Relaxed point defects in ZrSeO (P213)

Each is one defect in a periodic cell, named by the atoms that it adds and removes. Nearby atoms may have rearranged, and its site needn't be the most stable one. Unless it was free, the lattice is the bulk crystal's, which may come from another functional.

N in place of one O atom (NO15Se16Zr16, atomic moments summing to 0.7 μB), relaxed in r2SCAN+rVV10:
48
Lattice="5.8269 -5.8269 -5.8269 5.8269 5.8269 -5.8269 5.8269 -5.8269 5.8269" pbc="T T T"
O 9.613 -2.037 -7.889
Se 10.727 0.916 -7.842
Se 12.562 -1.994 -6.762
O 7.872 -4.943 -6.706
O 13.694 -4.94 -6.707
O 7.86 0.884 -6.728
Zr 9.203 -3.355 -6.297
Zr 9.192 2.453 -6.286
Zr 6.295 -5.354 -5.381
Zr 12.101 -5.369 -5.404
Zr 6.282 0.45 -5.397
O 4.976 -3.777 -4.955
O 10.769 -3.805 -4.978
O 4.975 2.037 -4.955
Se 9.648 -0.918 -4.941
Se 7.833 2.009 -3.857
O 6.699 -6.68 -3.8
O 12.517 -6.7 -3.816
Se 7.858 -3.784 -3.816
Se 13.651 -3.828 -3.849
O 6.682 -0.876 -3.823
Zr 11.195 -2.457 -3.388
Zr 5.362 -2.441 -3.363
Zr 5.379 3.37 -3.38
Zr 8.292 -6.285 -2.469
Zr 14.103 -6.277 -2.49
Zr 8.275 -0.442 -2.479
O 9.607 -7.876 -2.045
Se 10.737 -4.939 -2.006
O 3.76 -2.035 -2.044
N 9.641 -2.004 -2.01
Se 4.905 0.912 -2.014
Se 12.566 -7.817 -0.942
O 7.847 -4.962 -0.904
Se 6.717 -1.984 -0.935
Se 12.543 -1.971 -0.926
Zr 9.199 -3.384 -0.453
Zr 9.197 -9.196 -0.449
Zr 6.278 -5.374 0.425
Se 9.644 -6.748 0.906
O 4.953 -3.793 0.865
Se 3.814 -0.932 0.9
Se 9.666 -0.912 0.904
O 6.695 -6.684 2.022
Se 7.817 -3.819 1.979
Zr 5.366 -2.459 2.45
Zr 8.272 -6.269 3.345
Se 4.917 -4.913 3.834

N in place of one O atom (NO35Se36Zr36, charge -1), relaxed in r2SCAN+rVV10:
108
Lattice="0 -5.8269 -11.6538 -11.6538 0 5.8269 -5.8269 11.6538 0" pbc="T T T"
O -0.884 -3.794 -10.783
Se -3.836 -3.83 -9.661
Se -3.838 1.993 -9.66
O -4.954 -0.876 -9.614
O -4.955 4.944 -9.615
Zr -6.286 -2.461 -9.196
Zr -6.287 3.366 -9.192
Zr -9.194 -0.452 -8.293
Zr -3.369 -0.455 -8.287
Zr -9.195 5.375 -8.286
O -7.865 -2.037 -7.871
O -2.048 -2.038 -7.864
O -7.866 3.79 -7.859
Se -6.746 -4.905 -7.824
Se -6.748 0.924 -7.821
Se -6.757 6.745 -7.825
Se -10.74 -1.999 -6.758
O -9.617 -4.958 -6.709
Se -4.913 -1.998 -6.745
O -9.626 0.878 -6.712
O -3.79 0.87 -6.701
Se -10.736 3.832 -6.747
Se -4.91 3.821 -6.749
O -9.624 6.704 -6.705
Zr -8.29 -3.368 -6.28
Zr -2.465 -3.37 -6.275
Zr -14.112 2.454 -6.279
Zr -8.296 2.456 -6.274
Zr -11.205 -5.38 -5.38
Zr -11.197 0.438 -5.366
Zr -5.379 0.448 -5.364
Zr -11.216 6.289 -5.371
Zr -5.366 6.284 -5.39
O -6.73 -3.809 -4.954
Se -13.657 -0.922 -4.912
Se -7.821 -0.915 -4.941
Se -1.994 -0.922 -4.91
O -12.531 2.027 -4.948
O -6.707 2.037 -4.946
Se -13.652 4.895 -4.913
Se -7.823 4.909 -4.916
O -6.707 7.854 -4.948
Se -9.679 -3.847 -3.848
O -10.783 -0.901 -3.805
O -4.955 -0.853 -3.778
Se -9.664 1.998 -3.84
Se -3.834 2.004 -3.834
O -10.776 4.948 -3.796
O -4.951 4.954 -3.794
Se -9.661 7.82 -3.837
Zr -12.112 -2.46 -3.368
Zr -12.106 3.365 -3.369
Zr -6.287 3.374 -3.367
Zr -6.276 9.191 -3.373
Zr -6.324 -2.456 -3.327
Zr -9.151 -0.493 -2.464
Zr -3.369 -0.453 -2.47
Zr -15.019 5.371 -2.463
Zr -9.196 5.381 -2.472
Zr -3.368 5.379 -2.472
N -7.858 -2.029 -2.03
Se -12.571 0.916 -1.996
Se -6.734 0.942 -1.988
O -13.692 3.778 -2.037
O -7.867 3.799 -2.038
Se -12.569 6.718 -1.993
Se -6.744 6.746 -1.995
O -7.855 9.619 -2.041
Se -10.764 -1.996 -0.917
O -9.609 0.871 -0.859
O -3.786 0.879 -0.877
Se -10.733 3.831 -0.924
Se -4.908 3.835 -0.924
O -15.46 6.695 -0.903
O -9.613 6.705 -0.881
O -3.79 6.699 -0.876
Se -10.715 9.665 -0.909
Zr -14.115 2.453 -0.453
Zr -8.296 2.455 -0.457
Zr -2.462 2.461 -0.458
Zr -14.114 8.326 -0.495
Zr -8.287 8.291 -0.459
Zr -11.191 0.448 0.445
Zr -11.206 6.29 0.445
Zr -5.373 0.454 0.453
Zr -5.376 6.279 0.451
Se -7.813 -0.91 0.935
O -12.528 2.034 0.872
O -6.704 2.039 0.878
Se -13.65 4.91 0.91
Se -7.823 4.908 0.914
O -12.509 7.869 0.874
O -6.702 7.862 0.875
Se -7.822 10.733 0.916
O -10.773 -0.876 2.041
Se -9.665 1.998 1.998
O -10.779 4.955 2.035
Se -15.492 7.822 1.993
Se -9.651 7.821 1.991
O -10.773 10.779 2.042
Zr -12.111 3.371 2.452
Zr -12.107 9.189 2.454
Zr -9.185 -0.457 3.363
Se -12.574 0.923 3.826
O -13.691 3.795 3.787
Se -12.573 6.743 3.834
O -13.687 9.612 3.796
Se -16.558 9.651 4.905

N in place of one O atom (NO35Se36Zr36, charge +1), relaxed in r2SCAN+rVV10:
108
Lattice="0 -5.8269 -11.6538 -11.6538 0 5.8269 -5.8269 11.6538 0" pbc="T T T"
Se -3.809 -3.829 -9.668
Se -3.832 2.041 -9.665
O -4.941 -0.854 -9.619
Zr -6.257 -2.449 -9.22
Zr -6.256 3.418 -9.196
Zr -9.17 -0.428 -8.295
Zr -3.369 -0.423 -8.291
Zr -9.19 5.389 -8.296
O -7.832 -2.012 -7.891
O -7.848 3.817 -7.877
Se -6.75 -4.903 -7.834
O -2.059 -2.014 -7.847
Se -6.729 0.959 -7.845
Se -6.732 6.774 -7.807
Se -4.905 -1.984 -6.756
Se -10.734 3.834 -6.763
Se -4.901 3.838 -6.755
Se -10.701 -1.978 -6.73
O -9.61 0.902 -6.721
O -3.78 0.89 -6.704
O -9.608 6.707 -6.712
O -9.61 -4.911 -6.561
Zr -2.462 -3.359 -6.265
Zr -8.238 -3.296 -6.299
Zr -14.109 2.472 -6.278
Zr -8.278 2.476 -6.293
Zr -11.255 -5.419 -5.433
Zr -11.202 0.48 -5.4
Zr -5.369 0.471 -5.388
Zr -11.177 6.251 -5.381
Zr -5.4 6.272 -5.344
O -6.663 -3.805 -4.996
Se -7.802 -0.88 -4.962
O -6.7 2.046 -4.956
O -12.39 -3.784 -4.91
Se -13.645 -0.923 -4.908
Se -1.999 -0.908 -4.891
O -12.535 2.045 -4.947
Se -13.633 4.921 -4.891
Se -7.821 4.903 -4.903
O -6.716 7.864 -4.926
O -4.946 -0.865 -3.809
O -10.818 -0.834 -3.797
Se -9.659 2.01 -3.846
Se -3.832 2.001 -3.82
O -10.759 4.939 -3.783
O -4.955 4.939 -3.771
O -16.563 5.107 -3.788
Se -9.651 7.811 -3.831
Se -9.358 -3.527 -3.528
Zr -6.258 -2.48 -3.447
Zr -12.097 3.367 -3.356
Zr -6.279 3.353 -3.362
Zr -6.293 9.201 -3.355
Zr -12.122 -2.411 -3.298
Zr -3.388 -0.452 -2.47
Zr -9.274 -0.417 -2.478
Zr -9.182 5.359 -2.451
N -8.234 -2.396 -2.4
Zr -14.952 5.37 -2.417
Zr -3.367 5.366 -2.445
Se -6.777 0.849 -2.002
Se -12.565 0.925 -1.977
O -13.674 3.777 -2.011
O -7.85 3.768 -2.028
Se -12.539 6.705 -1.969
Se -6.746 6.749 -1.983
O -7.882 9.623 -2.02
Se -10.807 9.651 -0.954
Se -10.782 -1.974 -0.871
O -9.63 0.885 -0.851
O -3.78 0.876 -0.875
Se -10.722 3.82 -0.902
Se -4.898 3.817 -0.906
O -9.612 6.698 -0.876
O -3.786 6.709 -0.866
O -15.455 6.664 -0.829
Zr -8.289 2.446 -0.445
Zr -14.102 2.456 -0.422
Zr -2.434 2.462 -0.424
Zr -14.141 8.216 -0.415
Zr -8.3 8.281 -0.448
Zr -5.373 0.449 0.439
Zr -11.2 0.458 0.49
Zr -11.187 6.274 0.462
Zr -5.376 6.303 0.456
Se -7.837 -0.943 0.863
O -12.521 2.043 0.911
O -6.696 2.026 0.868
Se -13.642 4.906 0.94
Se -7.81 4.915 0.906
O -12.524 7.849 0.891
O -6.699 7.899 0.879
Se -7.829 10.746 0.906
Se -9.648 1.998 2.037
Se -15.505 7.816 2.022
Se -9.655 7.839 1.99
O -10.777 10.783 2.024
O -10.77 -0.867 2.081
O -10.761 4.956 2.054
Zr -12.112 9.2 2.445
Zr -12.092 3.382 2.486
Zr -9.186 -0.425 3.398
Se -12.577 0.914 3.839
O -13.677 3.784 3.819
Se -12.577 6.755 3.832
O -13.699 9.638 3.782
Se -16.566 9.664 4.915
